Relaxed crystal structures

GdNiAs (P-6m2), relaxed in r2SCAN:
{"group": "P-6m2", "cell": {"a": 4.031, "c": 3.975}, "sites": [["Gd", "1a", 0, 0, 0], ["Ni", "1d", "1/3", "2/3", 0.5], ["As", "1f", "2/3", "1/3", 0.5]]}

GdHTe (P-6m2), relaxed in r2SCAN:
{"group": "P-6m2", "cell": {"a": 4.044, "c": 4.265}, "sites": [["Te", "1a", 0, 0, 0], ["Gd", "1d", "1/3", "2/3", 0.5], ["H", "1f", "2/3", "1/3", 0.5]]}

GdOBr (P-6m2), relaxed in r2SCAN:
{"group": "P-6m2", "cell": {"a": 3.821, "c": 4.799}, "sites": [["Br", "1a", 0, 0, 0], ["Gd", "1d", "1/3", "2/3", 0.5], ["O", "1f", "2/3", "1/3", 0.5]]}

GdHI (P-6m2), relaxed in r2SCAN:
{"group": "P-6m2", "cell": {"a": 3.885, "c": 5.083}, "sites": [["I", "1a", 0, 0, 0], ["Gd", "1d", "1/3", "2/3", 0.5], ["H", "1f", "2/3", "1/3", 0.5]]}

GdBeB (P-6m2), relaxed in r2SCAN:
{"group": "P-6m2", "cell": {"a": 3.555, "c": 3.983}, "sites": [["Gd", "1a", 0, 0, 0], ["Be", "1d", "1/3", "2/3", 0.5], ["B", "1f", "2/3", "1/3", 0.5]]}

GdBC (P-6m2), relaxed in PBE:
{"group": "P-6m2", "cell": {"a": 3.01, "c": 4.165}, "sites": [["Gd", "1a", 0, 0, 0], ["C", "1d", "1/3", "2/3", 0.5], ["B", "1f", "2/3", "1/3", 0.5]]}

GdZnGa (P-6m2), relaxed in r2SCAN:
{"group": "P-6m2", "cell": {"a": 4.405, "c": 3.648}, "sites": [["Gd", "1a", 0, 0, 0], ["Zn", "1d", "1/3", "2/3", 0.5], ["Ga", "1f", "2/3", "1/3", 0.5]]}

GdGaGe (P-6m2), relaxed in r2SCAN:
{"group": "P-6m2", "cell": {"a": 4.208, "c": 4.085}, "sites": [["Gd", "1a", 0, 0, 0], ["Ge", "1d", "1/3", "2/3", 0.5], ["Ga", "1f", "2/3", "1/3", 0.5]]}

GdPtP (P-6m2), relaxed in r2SCAN:
{"group": "P-6m2", "cell": {"a": 4.125, "c": 3.956}, "sites": [["Gd", "1a", 0, 0, 0], ["Pt", "1d", "1/3", "2/3", 0.5], ["P", "1f", "2/3", "1/3", 0.5]]}
